Relaxed structures: Fm-3m LiBr(110) on Ia-3 Y2O3(110)

4 cells of LiBr(110) on 1 of Y2O3(110), with [1-11] along [1-1-1]; the film is strained by −2.7% and −2.7% in the plane and +1.9% along its normal. The learned potential PET-MAD placed the film on the substrate, for up to three pairs of terminations. DFT then relaxed up to 6 Å on each side of the interface, with the rest of the substrate held and the rest of the film rigid, and the same atoms of each slab alone.

The interface (40 Br, 40 Li, 60 O and 40 Y atoms), relaxed in r2SCAN+rVV10:
180
Lattice="9.167 0 0 -3.0557 8.6428 0 0 0 50.4" pbc="T T F"
O 3.828 2.338 6.741
O 0.858 4.26 6.678
Y 4.315 0.217 6.867
O 6.652 5.924 6.896
O 2.449 6.985 6.939
Y 1.542 2.227 7.046
Y 4.61 6.529 7.073
O -0.659 1.963 7.248
Y -1.24 4.171 7.22
O 2.268 0.02 7.285
Y 1.724 5.346 8.387
O 5.252 7.834 8.622
O 5.252 0.819 8.686
O 4.039 5.229 8.664
Y -1.715 7.266 8.697
Y 4.409 2.998 8.777
O 6.603 3.384 8.919
O -0.465 5.402 8.92
Y 7.477 1.26 9.025
O 2.087 3.108 8.964
O -0.732 8.544 10.334
O 2.057 6.441 10.409
Y 4.379 6.633 10.454
O -0.462 2.312 10.6
Y 4.58 0.002 10.687
Y -1.515 4.332 10.673
O 6.586 6.342 10.735
Y 1.736 2.026 10.904
O 4.054 2.213 10.905
O 6.852 0.077 10.997
Y -1.329 7.422 12.294
O 6.584 3.242 12.373
O 4.05 5.587 12.382
Y 7.838 1.361 12.537
O -0.473 5.26 12.455
Y 1.726 5.683 12.537
O 2.061 3.468 12.62
O 0.862 0.806 12.701
O 0.861 7.841 12.692
Y 4.385 3.381 12.78
O 3.917 8.638 14.089
Y 7.441 4.462 14.165
O -2.329 6.713 14.17
O 3.783 1.839 14.327
Y 1.528 2.161 14.408
Y 4.583 6.482 14.408
O -0.727 2.482 14.49
O 2.329 6.251 14.646
O 5.25 4.326 14.727
Y 1.726 8.502 14.652
Y 7.838 0.94 16.036
O 2.194 3.515 16.116
O -0.862 5.123 16.124
O 0.994 0.853 16.197
Y 4.385 2.96 16.279
Y -1.726 7.282 16.279
O 5.638 1.08 16.443
O 5.117 7.377 16.435
O 0.473 7.704 16.362
Y 1.329 5.542 16.523
O 5.385 4.231 17.831
O 8.173 2.119 17.913
Y 1.329 2.301 17.907
O 2.583 6.624 18.069
Y 4.583 0 18.151
O 3.529 2.018 18.232
Y -1.528 4.321 18.151
Y 4.782 6.342 18.394
O -2.061 6.524 18.389
O 0.727 4.412 18.47
Y 4.774 3.096 19.791
O 1.012 1.27 19.877
O 0.465 7.575 19.872
O 5.632 0.928 19.976
Y 7.839 1.354 19.997
Y 1.72 5.686 20.024
O 5.113 7.799 20.073
O 6.972 3.511 20.156
O 3.899 5.129 20.167
Y -1.736 7.716 20.238
O 0.879 4.287 21.594
Y 4.371 0.133 21.705
O 3.78 2.366 21.671
O 6.81 6.182 21.784
Y 4.533 6.484 21.892
Y 1.537 2.149 21.956
O 2.282 6.812 21.978
O 8.453 1.838 22.116
Y -1.346 4.182 22.11
O -0.879 8.613 22.261
O 3.949 5.114 23.447
Y 1.681 5.2 23.508
O 6.607 3.257 23.619
Y 4.397 3.024 23.74
Y -1.762 7.247 23.669
O 5.233 7.729 23.724
O 5.199 0.802 23.757
Y 7.341 1.137 23.848
O -0.565 5.439 23.892
O 2.091 3.05 23.954
Li 4.454 6.308 24.892
Li 7.554 4.267 25.098
Li 4.683 0.145 25.487
Li 1.661 2.538 25.688
Br 2.227 0.039 25.95
Br 2.195 6.442 26.037
Br 8.396 2.114 26.213
Br 5.225 4.258 26.288
Br 5.221 0.944 27.934
Br -0.875 5.306 28.008
Br 5.245 7.464 28.029
Br 2.176 3.127 28.086
Li 6.718 3.168 28.23
Li 3.747 5.302 28.219
Li 0.619 7.378 28.229
Li 0.605 0.895 28.302
Li 3.713 2.027 29.947
Li 0.597 4.231 29.918
Li 6.75 6.356 29.877
Li 3.725 8.495 29.889
Br 8.26 2.045 30.034
Br 2.179 6.364 30.018
Br -0.866 8.52 30.026
Br 5.223 4.191 30.064
Li 0.644 0.958 31.975
Br 5.228 0.958 31.975
Br 2.172 3.119 31.975
Li 6.756 3.119 31.975
Br -0.883 5.28 31.975
Li 3.7 5.28 31.975
Li 0.645 7.44 31.975
Br 5.228 7.44 31.975
Li 3.7 2.039 33.935
Br 8.284 2.039 33.935
Li 0.644 4.199 33.935
Br 5.228 4.199 33.935
Br 2.172 6.36 33.935
Li 6.756 6.36 33.935
Br -0.883 8.521 33.935
Li 3.7 8.521 33.935
Li 0.644 0.958 35.896
Br 5.228 0.958 35.896
Br 2.172 3.119 35.896
Li 6.756 3.119 35.896
Br -0.883 5.28 35.896
Li 3.7 5.28 35.896
Li 0.645 7.44 35.896
Br 5.228 7.44 35.896
Li 3.7 2.039 37.857
Br 8.284 2.039 37.857
Li 0.644 4.199 37.857
Br 5.228 4.199 37.857
Br 2.172 6.36 37.857
Li 6.756 6.36 37.857
Br -0.883 8.521 37.857
Li 3.7 8.521 37.857
Li 0.639 0.96 39.72
Li 6.751 3.12 39.72
Li 3.695 5.281 39.72
Li 0.639 7.442 39.72
Br 5.227 0.956 39.806
Br 2.171 3.117 39.806
Br -0.885 5.278 39.806
Br 5.227 7.438 39.806
Br 8.28 2.038 41.699
Br 5.225 4.199 41.699
Br 2.169 6.36 41.699
Br -0.887 8.521 41.699
Li 3.699 2.039 41.923
Li 0.644 4.2 41.923
Li 6.755 6.361 41.923
Li 3.699 8.521 41.923
Li 0.643 0.964 43.377
Li 6.755 3.125 43.377
Li 3.699 5.285 43.377
Li 0.643 7.446 43.377
Br 5.229 0.963 43.755
Br 2.173 3.123 43.755
Br -0.883 5.284 43.755
Br 5.229 7.445 43.755

The strained slab of Fm-3m LiBr(110) alone (40 Br and 40 Li atoms), relaxed in r2SCAN+rVV10:
80
Lattice="9.167 0 0 -3.0557 8.6428 0 0 0 30.72" pbc="T T F"
Br 8.281 2.034 6.52
Br 5.225 4.194 6.52
Br 2.17 6.355 6.52
Br -0.886 8.516 6.52
Li 3.696 2.033 6.898
Li 0.64 4.194 6.898
Li 6.751 6.355 6.898
Li 3.696 8.515 6.898
Li 0.643 0.956 8.353
Li 6.755 3.117 8.353
Li 3.699 5.277 8.353
Li 0.643 7.438 8.353
Br 5.227 0.955 8.576
Br 2.171 3.115 8.576
Br -0.884 5.276 8.576
Br 5.227 7.437 8.576
Br 8.286 2.032 10.472
Br 5.23 4.193 10.472
Br 2.174 6.353 10.472
Br -0.881 8.514 10.472
Li 3.7 2.035 10.553
Li 0.644 4.196 10.553
Li 6.755 6.357 10.553
Li 3.7 8.517 10.553
Li 0.647 0.951 12.419
Br 5.23 0.951 12.419
Br 2.175 3.112 12.419
Li 6.758 3.112 12.419
Br -0.881 5.272 12.419
Li 3.703 5.272 12.419
Li 0.647 7.433 12.419
Br 5.23 7.433 12.419
Li 3.703 2.031 14.38
Br 8.286 2.031 14.38
Li 0.647 4.192 14.38
Br 5.23 4.192 14.38
Br 2.175 6.353 14.38
Li 6.758 6.353 14.38
Br -0.881 8.514 14.38
Li 3.703 8.514 14.38
Li 0.647 0.951 16.341
Br 5.23 0.951 16.341
Br 2.175 3.112 16.341
Li 6.758 3.112 16.341
Br -0.881 5.272 16.341
Li 3.703 5.272 16.341
Li 0.647 7.433 16.341
Br 5.23 7.433 16.341
Li 3.703 2.031 18.302
Br 8.286 2.031 18.302
Li 0.647 4.192 18.302
Br 5.23 4.192 18.302
Br 2.175 6.353 18.302
Li 6.758 6.353 18.302
Br -0.881 8.514 18.302
Li 3.703 8.514 18.302
Br 5.229 0.949 20.25
Li 0.642 0.953 20.165
Br 2.173 3.11 20.25
Li 6.753 3.113 20.165
Br -0.882 5.271 20.25
Li 3.698 5.274 20.165
Li 0.642 7.435 20.165
Br 5.229 7.431 20.25
Br 8.283 2.031 22.144
Br 5.227 4.192 22.144
Br 2.171 6.353 22.144
Br -0.884 8.514 22.144
Li 3.702 2.032 22.368
Li 0.646 4.193 22.368
Li 6.757 6.353 22.368
Li 3.702 8.514 22.368
Li 0.646 0.957 23.821
Li 6.757 3.118 23.821
Li 3.702 5.278 23.821
Li 0.646 7.439 23.821
Br 5.231 0.956 24.2
Br 2.175 3.116 24.2
Br -0.88 5.277 24.2
Br 5.231 7.438 24.2

The interface (40 Br, 40 Li, 60 O and 40 Y atoms), relaxed in r2SCAN+rVV10:
180
Lattice="9.167 0 0 -3.0557 8.6428 0 0 0 50.4" pbc="T T F"
O 5.155 0.825 6.57
Y 1.737 5.123 6.617
O 5.423 8.007 6.583
O 3.927 5.138 6.657
Y 4.38 2.929 6.818
O -0.431 5.522 6.78
Y -1.753 7.263 6.832
O 2.05 3.072 6.904
Y 7.308 1.183 6.991
O 6.492 3.27 6.966
Y 4.395 6.605 8.196
O -0.757 8.548 8.196
O 2.039 6.404 8.327
Y -1.496 4.283 8.447
O -0.489 2.272 8.481
Y 1.501 8.625 8.513
O 6.604 6.33 8.602
O 6.793 0.095 8.849
Y 1.686 2.013 8.799
O 4.019 2.173 8.842
O 4.067 5.609 10.239
Y -1.328 7.403 10.212
O 6.594 3.25 10.26
O -0.473 5.261 10.344
Y 7.82 1.367 10.423
Y 1.728 5.679 10.443
O 2.052 3.471 10.509
O 0.85 0.788 10.598
O 0.835 7.836 10.585
Y 4.398 3.394 10.664
Y 7.441 4.462 12.049
O 3.917 8.638 11.973
O -2.329 6.713 12.054
O 3.783 1.839 12.211
Y 1.528 2.161 12.292
Y 4.583 6.482 12.292
O -0.727 2.482 12.373
O 2.329 6.251 12.53
Y 1.726 8.502 12.535
O 5.25 4.326 12.611
Y 7.838 0.94 13.92
O 2.194 3.515 13.999
O -0.862 5.123 14.008
O 0.994 0.853 14.081
Y 4.385 2.96 14.163
Y -1.726 7.282 14.163
O 0.473 7.704 14.246
O 5.638 1.08 14.327
O 5.117 7.377 14.319
Y 1.329 5.542 14.407
O 5.385 4.231 15.715
O 8.173 2.119 15.797
Y 1.329 2.301 15.791
Y 4.583 0 16.035
Y -1.528 4.321 16.035
O 2.583 6.624 15.953
O 3.529 2.018 16.116
Y 4.782 6.342 16.278
O -2.061 6.524 16.272
O 0.727 4.412 16.354
Y 4.782 3.101 17.663
O 0.473 7.563 17.742
O 5.638 0.939 17.823
O 0.994 1.265 17.75
Y 7.838 1.361 17.906
Y 1.726 5.683 17.906
O 5.117 7.789 17.988
O 6.973 3.52 18.061
O 3.917 5.128 18.07
Y -1.726 7.703 18.149
O 0.841 4.321 19.442
Y 4.39 0.149 19.55
O 3.788 2.403 19.549
O 6.847 6.165 19.706
Y 1.532 2.165 19.757
Y 4.588 6.48 19.777
O 2.346 6.816 19.816
O 8.434 1.933 20.021
Y -1.32 4.18 20.001
O 2.192 0.009 20.11
Y 1.759 5.305 21.387
O 5.242 0.85 21.517
O 5.235 7.829 21.517
O 4.071 5.178 21.555
Y 4.381 2.976 21.686
Y -1.743 7.284 21.683
O 2.072 3.061 21.779
O 6.598 3.413 21.784
O -0.471 5.391 21.828
Y 7.447 1.222 21.936
O 2.119 6.655 22.988
O -0.837 8.61 23.227
Y 4.337 6.686 23.278
O -0.449 2.362 23.421
Y -1.522 4.355 23.412
Y 1.558 8.637 23.532
Y 1.756 1.996 23.623
O 6.559 6.263 23.606
O 6.834 0.129 23.844
O 3.98 2.205 23.79
Li -1.58 7.499 24.691
Li 7.799 1.327 24.898
Li 4.561 2.844 25.425
Br 3.41 5.075 25.633
Br 6.881 3.477 26.069
Br 0.617 7.609 26.102
Br 0.827 1.339 26.282
Li 2.054 3.476 26.948
Br 6.786 0.222 28.071
Br 3.85 2.362 28.079
Br 6.729 6.693 28.101
Li 2.256 0.051 28.157
Li 2.129 6.833 28.154
Li 8.234 2.358 28.323
Br 0.571 4.596 28.331
Li 5.323 4.608 28.266
Li 5.24 7.807 29.905
Li 5.349 1.24 30.045
Br 0.689 1.31 30.1
Br 6.75 3.469 30.141
Br 3.697 5.636 30.051
Li -0.99 5.727 30.085
Br 0.663 7.821 30.12
Li 2.15 3.511 30.198
Li 2.183 0.252 32.074
Br 6.767 0.252 32.074
Br 3.711 2.413 32.074
Li 8.295 2.413 32.074
Br 0.656 4.573 32.074
Li 5.239 4.573 32.074
Li 2.183 6.734 32.074
Br 6.767 6.734 32.074
Br 0.655 1.332 34.035
Li 5.239 1.332 34.035
Li 2.183 3.493 34.035
Br 6.767 3.493 34.035
Li -0.872 5.654 34.035
Br 3.711 5.654 34.035
Br 0.656 7.814 34.035
Li 5.239 7.814 34.035
Li 2.183 0.252 35.995
Br 6.767 0.252 35.995
Br 3.711 2.413 35.995
Li 8.295 2.413 35.995
Br 0.656 4.573 35.995
Li 5.239 4.573 35.995
Li 2.183 6.734 35.995
Br 6.767 6.734 35.995
Br 0.655 1.332 37.956
Li 5.239 1.332 37.956
Li 2.183 3.493 37.956
Br 6.767 3.493 37.956
Li -0.872 5.654 37.956
Br 3.711 5.654 37.956
Br 0.656 7.814 37.956
Li 5.239 7.814 37.956
Li 2.178 0.254 39.819
Li 8.29 2.414 39.819
Li 5.234 4.575 39.819
Li 2.178 6.736 39.819
Br 6.765 0.25 39.905
Br 3.71 2.411 39.905
Br 0.654 4.571 39.905
Br 6.766 6.732 39.905
Br 0.652 1.332 41.798
Br 6.763 3.493 41.798
Br 3.708 5.654 41.798
Br 0.652 7.814 41.798
Li 5.238 1.333 42.023
Li 2.182 3.494 42.023
Li -0.873 5.654 42.023
Li 5.238 7.815 42.023
Li 2.182 0.258 43.476
Li 8.294 2.418 43.476
Li 5.238 4.579 43.476
Li 2.182 6.74 43.476
Br 6.767 0.257 43.854
Br 3.712 2.417 43.854
Br 0.656 4.578 43.854
Br 6.767 6.739 43.854
